Relaxed structures from a DFT study of F on O's site in amorphous In-Ga-Zn oxide (In:Ga:Zn = 4:1:1)

They can include metastable forms and reference structures, such as a clean host or a free molecule. Learned potentials proposed many of the starting structures, and made any amorphous part.

A periodic cell (FGa12In48O101Zn12, charge +1), relaxed in r2SCAN:
174
Lattice="13.1745 0 0 0 13.1745 0 0 0 13.1745" pbc="T T T"
O 7.026 9.478 0.07
In 7.767 0.349 0.178
In 10.242 3.667 0.25
Zn 3.657 8.674 0.296
In 5.664 11.067 0.315
O 1.204 12.704 0.43
Ga 2.899 0.193 0.476
O 8.02 6.717 0.54
Ga 10.701 7.11 0.492
O 1.405 3.342 0.779
O 4.963 7.117 0.808
F 12.605 7.17 0.762
Ga 6.652 7.923 0.888
Ga 10.718 10.679 0.851
O 6.26 1.804 1.108
O 12.627 10.329 1.152
O 9.013 1.669 1.348
Zn 12.981 2.444 1.309
In 0.612 5.276 1.337
O 2.126 9.714 1.258
O 3.528 1.645 1.449
O 4.078 12.227 1.368
O 11.23 12.423 1.404
O 3.706 4.777 1.603
O 7.015 12.275 1.732
O 12.001 4.245 1.766
O 4.793 9.728 1.843
O 9.224 4.341 1.981
In 0.04 12.34 2.113
Zn 5.387 0.357 2.187
In 7.579 3.028 2.18
Ga 2.895 3.176 2.219
In 0.478 8.772 2.245
O 10.277 7.175 2.259
O 9.667 10.161 2.318
O 1.359 6.806 2.439
Ga 3.255 10.833 2.377
In 10.471 0.798 2.506
In 5.1 5.94 2.603
O 12.661 1.155 2.707
In 8.42 6.288 2.666
O 6.803 7.725 2.751
Zn 8.313 11.465 2.97
O 6.798 4.906 3.115
O 1.814 11.972 3.154
Ga 10.317 8.744 3.301
O 1.448 3.314 3.439
In 10.789 4.276 3.522
O 12.099 8.874 3.626
In 5.569 9.237 3.721
O 4.201 7.452 3.758
O 4.12 3.269 3.853
Ga 2.313 7.124 3.95
O 10.342 2.272 4.013
O 9.546 12.759 4.039
O 4.919 0.429 4.063
O 7.19 2.449 4.181
O 1.605 8.795 4.16
O 3.994 10.84 4.203
O 7.01 10.752 4.309
O 9.362 5.499 4.499
In 13.051 2.106 4.555
Ga 5.38 2.173 4.611
O 9.2 8.314 4.667
In 2.777 12.908 4.769
O 12.357 4.048 4.892
O 2.722 5.841 5.148
In 8.861 1.389 5.24
In 2.52 3.788 5.161
Zn 2.505 9.992 5.321
In 7.677 4.602 5.357
Zn 12.642 8.633 5.44
In 5.828 12.115 5.479
O 12.556 0.316 5.562
In 10.894 12.147 5.646
O 1.799 1.448 5.65
In 4.678 6.726 5.719
O 6.071 8.416 5.693
In 7.992 9.543 5.852
O 5.853 5.135 6.116
Zn 9.729 6.992 6.114
O 7.241 0.344 6.229
O 11.807 10.36 6.23
O 1.67 11.636 6.212
Zn 12.2 5.226 6.343
O 5.198 2.406 6.426
O 11.692 7.15 6.396
O 4.163 12.978 6.476
O 8.423 3.036 6.571
O 9.264 11.059 6.554
O 9.922 0.459 6.872
O 0.967 8.665 6.865
O 3.709 9.839 6.892
Ga 0.527 0.559 7.096
O 2.663 3.672 7.191
O 8.448 5.789 7.161
O 6.606 10.85 7.208
O 3.696 7.225 7.411
In 3.489 1.794 7.468
O 0.617 5.506 7.519
O 9.06 8.506 7.456
In 0.259 10.583 7.538
In 6.836 2.071 7.626
In 5.52 9.086 7.708
In 3.192 11.737 7.8
In 8.176 12.379 7.822
O 12.79 2.047 7.866
Zn 6.3 5.426 8.006
Ga 2.589 8.634 8.001
O 11.324 4.75 8.052
In 12.92 7.33 8.233
In 10.326 10.041 8.166
O 12.7 12.46 8.216
O 2.044 0.442 8.283
In 9.341 4.248 8.27
In 2.658 5.511 8.28
In 11.043 1.015 8.501
O 6.463 7.356 8.553
In 13.122 3.897 8.815
O 12.19 9.34 8.839
O 1.986 10.277 8.854
O 6.971 3.712 8.997
O 7.146 0.599 9.101
In 8.512 7.441 9.148
O 9.641 2.412 9.214
O 4.588 5.353 9.189
O 1.763 7.392 9.166
O 9.762 11.895 9.18
O 4.205 1.867 9.463
O 4.421 8.994 9.511
O 4.122 12.174 9.665
O 1.64 4.569 9.928
O 9.254 5.656 10.009
O 9.755 9.054 10.145
Zn 13.048 12.199 10.131
In 5.162 3.686 10.322
In 2.513 0.606 10.386
O 12.396 6.94 10.354
In 5.253 7.202 10.366
In 5.561 0.271 10.542
O 11.708 0.554 10.477
In 3.264 10.438 10.567
In 8.196 2.274 10.676
O 12.152 3.747 10.736
Zn 11.141 5.466 10.713
In 11.832 8.981 10.961
O 1.605 11.906 10.988
O 7.474 7.684 11.056
O 0.991 1.819 11.222
In 1.369 7.08 11.168
In 10.217 12.305 11.203
Ga 12.307 2.03 11.394
O 6.202 2.134 11.394
O 12.03 11.096 11.428
O 5.872 5.449 11.587
O 9.01 0.706 11.75
O 3.509 7.34 11.722
O 0.7 8.971 11.723
In 1.708 3.677 11.805
In 8.011 5.69 11.861
O 3.812 3.639 12.033
In 8.647 9.269 11.963
O 3.763 0.652 12.079
O 6.45 12.402 12.101
O 8.546 3.696 12.199
O 4.023 10.242 12.402
O 10.485 5.666 12.606
O 1.569 5.648 12.658
In 0.817 10.795 12.685
O 9.41 11.142 12.735
In 3.998 5.596 12.811
O 10.582 8.746 12.848
Zn 4.83 2.2 12.981
O 11.649 2.156 13.093

A periodic cell (FGa12In48O101Zn12, charge +1), relaxed in HSE06:
174
Lattice="13.1745 0 0 0 13.1745 0 0 0 13.1745" pbc="T T T"
O 7.046 9.474 0.066
In 7.76 0.338 0.188
In 10.245 3.701 0.232
Zn 3.669 8.685 0.311
In 5.676 11.056 0.309
O 1.221 12.694 0.432
Ga 2.913 0.189 0.466
O 8.001 6.687 0.52
Ga 10.702 7.121 0.487
O 1.402 3.386 0.791
O 4.979 7.116 0.804
F 12.595 7.194 0.771
Ga 6.667 7.922 0.883
Ga 10.731 10.712 0.877
O 6.268 1.793 1.112
O 12.637 10.35 1.157
Zn 12.965 2.493 1.326
In 0.6 5.314 1.3
O 2.138 9.717 1.28
O 9 1.615 1.369
O 3.52 1.658 1.418
O 4.085 12.223 1.359
O 11.254 12.438 1.453
O 3.726 4.784 1.595
O 7.023 12.253 1.727
O 12.008 4.289 1.783
O 4.817 9.735 1.841
O 9.229 4.305 1.964
In 0.063 12.381 2.115
Zn 5.404 0.332 2.191
In 7.599 2.987 2.203
Ga 2.9 3.184 2.202
O 10.227 7.197 2.235
In 0.489 8.795 2.26
O 9.686 10.175 2.332
O 1.381 6.824 2.394
Ga 3.263 10.836 2.377
In 10.466 0.796 2.542
In 5.125 5.939 2.589
In 8.415 6.242 2.625
O 12.655 1.186 2.719
O 6.824 7.718 2.742
Zn 8.316 11.466 2.992
O 6.802 4.885 3.086
O 1.821 12 3.157
Ga 10.31 8.74 3.3
O 1.49 3.281 3.466
In 10.786 4.251 3.526
O 12.097 8.83 3.613
O 4.228 7.44 3.745
In 5.583 9.231 3.714
O 4.149 3.25 3.835
Ga 2.334 7.122 3.906
O 10.261 2.282 3.999
O 4.933 0.406 4.071
O 9.559 12.759 4.075
O 7.186 2.428 4.187
O 1.605 8.771 4.169
O 3.978 10.808 4.191
O 7.001 10.752 4.329
O 9.352 5.487 4.461
Ga 5.387 2.15 4.614
In 13.121 2.101 4.562
O 9.225 8.352 4.701
In 2.785 12.879 4.788
O 12.34 4.002 4.892
In 2.59 3.802 5.138
O 2.741 5.844 5.104
In 8.854 1.386 5.265
Zn 2.509 9.97 5.332
In 7.691 4.617 5.367
Zn 12.621 8.635 5.446
In 5.843 12.118 5.502
O 12.548 0.339 5.573
O 1.813 1.41 5.669
In 4.669 6.743 5.718
O 6.06 8.43 5.696
In 10.9 12.159 5.68
In 7.995 9.556 5.868
O 5.862 5.163 6.092
Zn 9.732 7.012 6.126
O 7.253 0.335 6.248
O 11.821 10.377 6.222
O 1.674 11.615 6.221
Zn 12.21 5.21 6.337
O 5.193 2.367 6.43
O 11.698 7.139 6.412
O 4.163 12.942 6.475
O 8.4 3.039 6.572
O 9.272 11.063 6.582
O 9.926 0.463 6.904
O 0.964 8.665 6.894
O 3.708 9.828 6.915
Ga 0.525 0.548 7.103
O 8.462 5.786 7.137
O 2.698 3.679 7.151
O 6.615 10.84 7.218
O 3.662 7.199 7.399
In 3.475 1.794 7.468
O 0.605 5.504 7.541
O 9.041 8.516 7.48
In 0.257 10.574 7.543
In 6.831 2.073 7.633
In 5.521 9.092 7.71
In 3.181 11.728 7.806
In 8.177 12.38 7.841
O 12.808 2.036 7.892
O 11.31 4.682 8.015
Zn 6.268 5.425 7.997
Ga 2.596 8.624 8.027
In 12.931 7.338 8.233
In 10.309 10.04 8.187
O 12.708 12.45 8.212
O 2.05 0.438 8.288
In 9.326 4.263 8.269
In 2.642 5.491 8.284
In 11.04 1.089 8.499
O 6.451 7.359 8.555
In 13.108 3.895 8.815
O 12.171 9.346 8.834
O 1.992 10.272 8.87
O 6.931 3.722 8.978
O 7.122 0.595 9.094
O 9.588 2.422 9.203
O 4.566 5.356 9.195
O 1.767 7.372 9.187
In 8.493 7.46 9.164
O 9.711 11.851 9.212
O 4.186 1.868 9.459
O 4.405 8.982 9.502
O 4.129 12.174 9.657
O 1.663 4.453 9.881
O 9.245 5.675 9.994
Zn 13.039 12.215 10.123
O 9.749 9.049 10.155
In 5.143 3.684 10.308
O 12.395 6.958 10.336
In 2.505 0.618 10.386
In 5.229 7.194 10.351
In 5.555 0.275 10.541
O 11.683 0.579 10.465
In 3.283 10.46 10.566
In 8.19 2.27 10.694
O 12.124 3.742 10.706
Zn 11.141 5.483 10.713
In 11.82 8.991 10.952
O 1.605 11.917 10.986
O 7.473 7.691 11.057
In 1.368 7.13 11.185
In 10.207 12.313 11.195
O 0.988 1.82 11.257
Ga 12.306 2.043 11.394
O 6.194 2.145 11.372
O 12.025 11.111 11.415
O 5.863 5.459 11.564
O 8.984 0.691 11.749
O 3.504 7.325 11.734
O 0.671 8.991 11.735
In 1.722 3.68 11.8
In 7.986 5.693 11.836
O 3.816 3.656 12.032
In 8.664 9.271 11.969
O 3.759 0.653 12.063
O 6.429 12.419 12.113
O 8.566 3.718 12.167
O 4.054 10.224 12.384
O 1.52 5.646 12.607
O 10.514 5.672 12.609
In 0.778 10.821 12.669
O 9.447 11.141 12.736
In 4.02 5.6 12.809
O 10.583 8.737 12.825
Zn 4.835 2.197 12.978
O 11.649 2.206 13.088

A periodic cell (FGa12In48O101Zn12, charge -1), relaxed in r2SCAN:
174
Lattice="13.1745 0 0 0 13.1745 0 0 0 13.1745" pbc="T T T"
O 11.759 2.246 0.011
In 7.743 0.299 0.155
O 7.094 9.549 0.225
In 10.34 3.754 0.27
In 5.584 11.005 0.342
Ga 2.878 0.171 0.421
O 2.383 6.979 0.374
O 1.251 12.544 0.361
O 8.283 6.801 0.519
Ga 10.479 7.188 0.484
Zn 3.511 8.573 0.649
O 1.534 3.704 0.75
O 5.181 7.092 0.736
F 12.494 7.439 0.697
Ga 10.696 10.708 0.834
Ga 6.814 7.908 0.879
In 0.685 5.674 1.044
O 6.242 1.804 1.093
O 12.575 10.311 1.099
O 8.975 1.614 1.35
O 3.462 1.657 1.366
Zn 13.142 2.735 1.416
O 2.022 9.803 1.448
O 4.057 12.22 1.362
O 11.238 12.444 1.366
O 4.004 4.675 1.571
O 12.078 4.43 1.714
O 6.956 12.268 1.73
O 4.69 9.717 1.926
O 9.287 4.338 2.004
In 0.061 12.376 2.019
In 7.601 3.037 2.125
Zn 5.363 0.374 2.171
Ga 2.943 3.229 2.162
O 10.327 7.248 2.304
In 0.363 8.814 2.338
O 9.625 10.195 2.298
In 10.532 0.861 2.437
Ga 3.194 10.909 2.46
O 12.706 1.218 2.606
In 5.199 5.989 2.604
In 8.51 6.303 2.756
O 0.865 6.772 2.782
O 6.838 7.704 2.76
Zn 8.275 11.501 2.96
O 6.895 4.918 3.104
O 1.797 12.093 3.178
Ga 10.284 8.821 3.334
O 1.482 3.143 3.369
In 10.936 4.322 3.496
O 4.132 7.418 3.728
O 12.027 9.118 3.733
In 5.527 9.204 3.741
O 4.117 3.268 3.856
O 10.459 2.293 4.004
Ga 2.205 7.125 3.953
O 9.562 12.794 3.969
O 4.913 0.45 4.055
O 7.206 2.451 4.14
O 1.573 8.826 4.244
O 6.98 10.726 4.293
O 3.963 10.895 4.268
In 13.023 2.04 4.54
O 9.47 5.468 4.524
Ga 5.39 2.194 4.611
O 9.14 8.273 4.643
In 2.779 12.943 4.809
O 12.511 4.045 4.869
In 2.448 3.775 5.092
O 2.648 5.834 5.128
In 8.899 1.4 5.191
In 7.715 4.558 5.309
Zn 2.496 9.999 5.394
O 12.585 0.224 5.495
Zn 12.658 8.647 5.485
In 5.805 12.116 5.459
In 10.89 12.134 5.567
O 1.772 1.437 5.692
In 4.563 6.674 5.749
O 5.981 8.394 5.689
In 7.937 9.497 5.846
O 5.872 5.159 6.001
Zn 9.738 6.948 6.117
O 7.26 0.323 6.162
Zn 12.277 5.256 6.298
O 11.789 10.386 6.291
O 1.654 11.679 6.282
O 5.231 2.387 6.432
O 11.7 7.154 6.398
O 8.438 3.001 6.538
O 9.229 11.046 6.467
O 4.166 12.975 6.501
O 9.946 0.438 6.806
O 0.95 8.662 6.944
O 3.661 9.83 6.953
Ga 0.555 0.487 7.07
O 2.711 3.726 7.093
O 8.408 5.725 7.095
O 6.606 10.819 7.186
O 9.081 8.484 7.42
In 3.486 1.862 7.486
O 3.607 7.183 7.471
In 6.874 2.028 7.616
O 0.603 5.526 7.615
In 0.268 10.577 7.593
In 5.476 9.101 7.716
O 12.756 1.947 7.787
In 8.189 12.377 7.756
O 11.309 4.594 7.856
Zn 6.411 5.397 7.897
In 3.194 11.752 7.859
Ga 2.566 8.606 8.145
In 10.33 10.084 8.057
O 2.072 0.471 8.316
In 9.355 4.248 8.309
In 12.895 7.342 8.303
O 12.735 12.452 8.256
In 2.653 5.465 8.409
In 11.038 0.927 8.51
O 6.479 7.386 8.481
In 13.068 3.793 8.713
O 12.136 9.396 8.848
O 1.979 10.282 8.928
O 7.136 0.51 9.049
O 7.06 3.617 9.011
O 4.73 5.215 8.999
O 9.854 12.004 9.101
O 9.643 2.347 9.186
In 8.493 7.514 9.163
O 1.651 7.415 9.33
O 4.261 1.825 9.46
O 4.373 8.946 9.521
O 1.771 4.026 9.677
O 4.209 12.093 9.678
O 9.057 5.683 9.914
O 9.573 9.261 10.071
Zn 13.114 12.184 10.172
In 5.214 3.665 10.307
In 5.312 7.084 10.252
O 12.094 7.109 10.268
In 2.526 0.682 10.409
In 5.604 0.24 10.536
O 11.78 0.533 10.54
O 12.144 3.615 10.641
In 3.32 10.445 10.645
In 8.239 2.332 10.697
In 11.573 9.007 10.891
O 1.67 11.941 10.988
O 7.419 7.765 11.081
Zn 11.925 5.466 11.214
O 3.507 6.654 11.151
In 10.24 12.333 11.169
O 6.244 2.094 11.401
O 12.056 11.007 11.398
O 1.073 1.794 11.477
Ga 12.393 1.992 11.489
O 6.005 5.378 11.538
In 1.583 7.461 11.497
O 8.98 0.693 11.722
In 1.714 3.786 11.721
In 8.103 5.701 11.804
In 8.518 9.419 11.921
O 3.823 3.656 11.994
O 3.828 0.597 12.061
O 0.592 5.592 12.068
O 6.444 12.286 12.089
O 8.614 3.707 12.257
O 4.047 9.943 12.468
O 10.547 5.719 12.59
In 0.887 10.556 12.64
O 9.4 11.235 12.72
In 4.117 5.619 12.83
O 10.431 8.806 12.789
Zn 4.807 2.215 12.964

A periodic cell (FGa12In48O101Zn12, charge -1), relaxed in HSE06:
174
Lattice="13.1745 0 0 0 13.1745 0 0 0 13.1745" pbc="T T T"
In 7.726 0.291 0.157
In 10.34 3.775 0.244
O 7.089 9.533 0.195
In 5.588 10.993 0.334
Ga 2.893 0.163 0.421
O 2.389 6.982 0.367
O 1.268 12.533 0.363
O 8.255 6.772 0.483
Ga 10.517 7.183 0.475
Zn 3.508 8.586 0.644
O 5.187 7.079 0.748
F 12.498 7.433 0.718
O 1.514 3.706 0.757
Ga 6.813 7.899 0.87
Ga 10.723 10.732 0.854
In 0.705 5.678 1.045
O 6.242 1.792 1.094
O 12.59 10.315 1.103
O 3.446 1.666 1.35
O 8.957 1.552 1.365
Zn 13.102 2.752 1.396
O 4.067 12.217 1.362
O 11.268 12.451 1.418
O 2.031 9.805 1.473
O 3.98 4.691 1.575
O 12.063 4.442 1.725
O 6.967 12.243 1.721
O 4.71 9.72 1.927
O 9.272 4.298 1.967
In 0.087 12.413 2.017
In 7.613 2.988 2.147
Zn 5.388 0.343 2.179
Ga 2.939 3.231 2.155
O 10.274 7.257 2.277
O 9.649 10.203 2.302
In 0.384 8.823 2.36
In 10.518 0.848 2.471
Ga 3.205 10.912 2.465
O 12.699 1.247 2.621
In 5.207 5.974 2.595
In 8.497 6.246 2.684
O 6.864 7.695 2.746
O 0.909 6.78 2.764
Zn 8.284 11.495 2.973
O 6.888 4.894 3.082
O 1.804 12.117 3.179
Ga 10.277 8.808 3.327
O 1.524 3.164 3.411
In 10.91 4.285 3.49
O 4.169 7.403 3.728
O 12.027 9.061 3.724
In 5.55 9.193 3.729
O 4.153 3.248 3.844
Ga 2.238 7.12 3.945
O 10.346 2.301 3.97
O 9.572 12.784 4.003
O 4.928 0.425 4.064
O 7.2 2.43 4.145
O 1.595 8.807 4.249
O 6.974 10.727 4.306
O 3.955 10.883 4.262
In 13.117 2.049 4.535
O 9.446 5.464 4.47
Ga 5.4 2.165 4.618
O 9.168 8.322 4.68
In 2.785 12.913 4.828
O 12.452 3.995 4.871
In 2.547 3.788 5.093
O 2.693 5.835 5.117
In 8.884 1.399 5.21
In 7.726 4.574 5.313
Zn 2.504 9.988 5.403
O 12.576 0.27 5.514
Zn 12.623 8.645 5.501
In 5.813 12.112 5.476
In 10.896 12.161 5.6
O 1.789 1.411 5.699
O 5.981 8.416 5.689
In 4.588 6.698 5.757
In 7.945 9.523 5.858
O 5.885 5.177 5.997
Zn 9.731 6.972 6.119
O 7.261 0.319 6.175
Zn 12.266 5.234 6.3
O 11.788 10.409 6.287
O 1.655 11.661 6.285
O 5.216 2.356 6.438
O 11.696 7.14 6.416
O 8.41 3.006 6.537
O 9.231 11.065 6.495
O 4.166 12.942 6.501
O 9.944 0.455 6.829
O 0.94 8.668 6.957
O 3.664 9.827 6.968
Ga 0.547 0.493 7.086
O 2.713 3.712 7.093
O 8.433 5.722 7.073
O 6.613 10.818 7.192
O 9.061 8.508 7.44
In 3.478 1.853 7.498
O 3.589 7.176 7.456
In 6.866 2.037 7.618
O 0.592 5.524 7.618
In 0.264 10.576 7.591
In 5.48 9.115 7.717
O 12.77 1.938 7.848
O 11.304 4.545 7.849
In 8.188 12.389 7.771
Zn 6.399 5.384 7.904
In 3.184 11.745 7.864
In 10.321 10.094 8.065
Ga 2.572 8.606 8.154
O 2.077 0.464 8.316
In 9.352 4.262 8.31
In 12.91 7.349 8.3
O 12.739 12.444 8.254
In 2.643 5.464 8.391
In 11.028 0.963 8.52
O 6.467 7.386 8.473
In 13.068 3.802 8.72
O 12.12 9.404 8.833
O 1.98 10.282 8.93
O 7.107 0.513 9.037
O 7.024 3.628 8.994
O 4.702 5.223 9.01
O 9.834 11.998 9.113
O 9.609 2.359 9.185
In 8.473 7.535 9.168
O 1.66 7.413 9.333
O 4.234 1.831 9.469
O 4.378 8.957 9.51
O 1.757 4.062 9.683
O 4.207 12.094 9.676
O 9.024 5.7 9.892
O 9.569 9.262 10.078
In 5.307 7.087 10.237
Zn 13.102 12.18 10.172
In 5.198 3.673 10.304
O 12.108 7.126 10.254
In 2.516 0.674 10.411
In 5.591 0.247 10.535
O 11.755 0.541 10.54
O 12.15 3.629 10.634
In 3.323 10.451 10.639
In 8.23 2.322 10.705
In 11.566 9.012 10.872
O 1.667 11.945 10.984
O 7.415 7.772 11.066
Zn 11.955 5.487 11.215
O 3.535 6.714 11.182
In 10.229 12.329 11.163
O 6.232 2.106 11.38
O 12.053 11 11.39
O 1.067 1.812 11.451
Ga 12.389 2.005 11.469
O 5.994 5.384 11.52
In 1.6 7.471 11.499
O 8.944 0.666 11.71
In 1.716 3.79 11.718
In 8.076 5.697 11.777
In 8.543 9.393 11.935
O 3.817 3.682 11.997
O 3.815 0.606 12.054
O 0.617 5.6 12.075
O 6.412 12.308 12.101
O 8.637 3.72 12.212
O 4.039 9.965 12.463
O 10.575 5.717 12.589
In 0.882 10.548 12.64
O 9.443 11.213 12.717
In 4.114 5.636 12.831
O 10.443 8.774 12.758
Zn 4.8 2.216 12.962
O 11.743 2.27 13.157
